Relaxed structures: C2/m Nb2Se(100) on P212121 Ag2GeO3(001)

2 cells of Nb2Se(100) on 2 of Ag2GeO3(001), with [010] along [010]; the film is strained by +1.1% and −0.1% in the plane and −0.4% along its normal. The learned potential PET-MAD placed the film on the substrate, for up to three pairs of terminations. DFT then relaxed up to 6 Å on each side of the interface, with the rest of the substrate held and the rest of the film rigid, and the same atoms of each slab alone.

The interface (40 Ag, 20 Ge, 32 Nb, 60 O and 16 Se atoms), relaxed in r2SCAN+rVV10:
168
Lattice="0 6.9306 0 -9.3033 0 0 0 0 51.84" pbc="T T F"
O -8.188 6.432 6.54
O -3.536 6.432 6.54
Ag -7.013 1.195 7.174
Ag -2.361 1.195 7.174
Ag -4.698 2.594 7.936
Ag -0.046 2.594 7.936
O -5.495 4.724 8.036
O -0.843 4.724 8.036
Ge -8.987 6.095 7.993
Ge -4.335 6.095 7.993
O -5.153 0.563 8.651
O -0.502 0.563 8.651
O -7.303 2.812 8.937
O -2.651 2.812 8.937
Ge -6.684 4.372 9.337
Ge -2.032 4.372 9.337
O -7.894 5.654 9.374
O -3.243 5.654 9.374
Ag -6.518 0.801 10.222
Ag -1.866 0.801 10.222
O -5.984 4.382 10.957
O -1.332 4.382 10.957
Ag -9.178 2.71 11.167
Ag -4.527 2.71 11.167
Ag -4.667 6.12 11.608
Ag -0.016 6.12 11.608
O -7.904 0.975 11.82
O -3.252 0.975 11.82
Ag -7.399 4.347 12.721
Ag -2.747 4.347 12.721
Ge -7.084 0.901 13.365
Ge -2.432 0.901 13.365
O -5.938 2.278 13.399
O -1.286 2.278 13.399
O -6.29 6.319 13.624
O -1.638 6.319 13.624
O -8.616 4.077 14.45
O -3.964 4.077 14.45
O -8.264 1.187 14.675
O -3.612 1.187 14.675
Ge -4.758 2.564 14.709
Ge -0.106 2.564 14.709
Ag -5.073 6.049 15.354
Ag -0.421 6.049 15.354
O -5.578 2.49 16.255
O -0.927 2.49 16.255
Ag -7.064 4.202 16.405
Ag -2.413 4.202 16.405
Ag -6.891 0.737 16.914
Ag -2.239 0.737 16.914
O -8.377 5.955 17.064
O -3.725 5.955 17.064
Ag -8.882 2.583 17.965
Ag -4.231 2.583 17.965
O -5.691 4.653 18.643
O -1.039 4.653 18.643
Ge -9.197 6.029 18.61
Ge -4.545 6.029 18.61
O -5.34 0.612 18.869
O -0.688 0.612 18.869
O -7.665 2.853 19.694
O -3.014 2.853 19.694
O -8.017 5.743 19.92
O -3.365 5.743 19.92
Ge -6.871 4.367 19.953
Ge -2.22 4.367 19.953
Ag -6.556 0.882 20.598
Ag -1.905 0.882 20.598
O -6.051 4.44 21.499
O -1.399 4.44 21.499
Ag -9.216 2.728 21.649
Ag -4.565 2.728 21.649
Ag -4.739 6.194 22.159
Ag -0.087 6.194 22.159
O -7.904 0.975 22.308
O -3.252 0.975 22.308
Ag -7.399 4.347 23.209
Ag -2.747 4.347 23.209
Ge -7.084 0.901 23.854
Ge -2.432 0.901 23.854
O -5.938 2.278 23.888
O -1.286 2.278 23.888
O -6.29 6.319 24.113
O -1.638 6.319 24.113
O -8.616 4.077 24.939
O -3.964 4.077 24.939
O -8.264 1.187 25.164
O -3.612 1.187 25.164
Ge -4.758 2.564 25.198
Ge -0.106 2.564 25.198
Ag -5.073 6.049 25.842
Ag -0.421 6.049 25.842
O -5.681 2.457 26.679
O -0.878 2.544 26.78
Ag -7.066 4.268 26.84
Ag -2.373 4.24 26.867
Ag -6.901 0.604 27.435
O -3.62 6.036 27.45
Ag -2.068 0.751 27.488
O -8.496 5.835 27.738
Ag -4.227 2.532 28.251
Ag -8.718 2.573 28.434
O -5.537 4.653 28.996
Ge -4.497 6.102 28.962
O -5.326 0.61 29.401
Ge -9.02 5.968 29.405
O -0.52 0.536 29.693
O -2.792 2.707 29.822
O -0.669 4.523 29.917
O -7.271 2.77 30.133
O -3.198 5.748 30.142
Ge -6.519 4.296 30.44
Ge -2.333 4.252 30.395
O -7.654 5.678 30.556
Ag -2.242 0.647 31.259
Ag -4.537 2.014 31.326
Ag -9.15 2.277 31.263
Ag -6.65 0.501 31.663
O -5.394 4.298 31.78
O -2.525 4.197 32.241
Nb -1.899 2.455 33.402
Se -9.079 4.109 33.441
Se -9.194 0.653 33.477
Nb -4.277 4.181 33.519
Nb -1.858 5.824 33.48
Nb -4.084 0.655 33.771
Se -6.122 2.399 34.296
Se -6.122 5.949 34.273
Nb -8.526 2.396 35.387
Nb -8.526 5.863 35.4
Nb -1.571 4.138 35.713
Nb -1.568 0.666 35.772
Nb -3.834 2.433 35.94
Nb -3.828 5.873 35.962
Nb -6.174 0.694 36.314
Nb -6.176 4.167 36.287
Se -8.591 0.653 37.392
Se -8.596 4.119 37.369
Nb -1.236 2.361 38.123
Nb -1.236 5.826 38.123
Nb -3.569 0.721 38.152
Nb -3.569 4.186 38.152
Se -5.557 2.446 38.273
Se -5.557 5.911 38.273
Se -8.845 2.376 40.372
Se -8.845 5.841 40.372
Nb -1.529 0.633 40.498
Nb -3.866 2.458 40.532
Nb -1.529 4.098 40.498
Nb -3.866 5.923 40.532
Se -5.797 0.691 41.313
Se -5.797 4.156 41.313
Nb -8.187 0.652 42.349
Nb -8.187 4.118 42.349
Nb -1.243 2.389 42.633
Nb -1.243 5.854 42.633
Nb -3.561 0.689 42.926
Nb -3.561 4.154 42.926
Nb -5.897 2.414 43.307
Nb -5.897 5.879 43.307
Se -8.277 2.389 44.417
Se -8.277 5.854 44.417
Nb -0.969 0.659 44.779
Nb -0.969 4.124 44.779
Nb -3.168 2.404 45.119
Nb -3.168 5.869 45.119
Se -5.185 0.674 45.277
Se -5.185 4.139 45.277

The strained slab of C2/m Nb2Se(100) alone (32 Nb and 16 Se atoms), relaxed in r2SCAN+rVV10:
48
Lattice="0 6.9306 0 -9.3033 0 0 0 0 25.6" pbc="T T F"
Se -9.17 0.667 6.859
Se -9.17 4.133 6.859
Nb -1.866 2.403 7.018
Nb -1.866 5.868 7.018
Nb -4.034 0.678 7.313
Nb -4.034 4.143 7.313
Se -6.059 2.417 7.709
Se -6.059 5.882 7.709
Nb -8.451 2.394 8.825
Nb -8.451 5.859 8.825
Nb -1.514 0.66 9.195
Nb -1.514 4.125 9.195
Nb -3.796 2.42 9.456
Nb -3.796 5.885 9.457
Nb -6.169 0.686 9.752
Nb -6.169 4.151 9.752
Se -8.564 0.651 10.819
Se -8.564 4.116 10.819
Nb -3.535 0.71 11.626
Nb -1.202 2.35 11.597
Nb -3.535 4.175 11.626
Nb -1.202 5.815 11.597
Se -5.523 2.435 11.746
Se -5.523 5.9 11.746
Se -8.811 2.365 13.846
Se -8.811 5.83 13.846
Nb -1.495 0.622 13.972
Nb -3.832 2.447 14.006
Nb -1.495 4.087 13.972
Nb -3.832 5.912 14.006
Se -5.763 0.68 14.787
Se -5.763 4.145 14.787
Nb -8.153 0.642 15.823
Nb -8.153 4.107 15.823
Nb -1.208 2.378 16.107
Nb -1.208 5.843 16.107
Nb -3.527 0.678 16.4
Nb -3.527 4.143 16.4
Nb -5.864 2.403 16.781
Nb -5.864 5.869 16.781
Se -8.243 2.378 17.891
Se -8.243 5.843 17.891
Nb -0.935 0.648 18.253
Nb -0.935 4.114 18.253
Nb -3.134 2.393 18.593
Nb -3.134 5.858 18.593
Se -5.151 0.663 18.751
Se -5.151 4.129 18.751
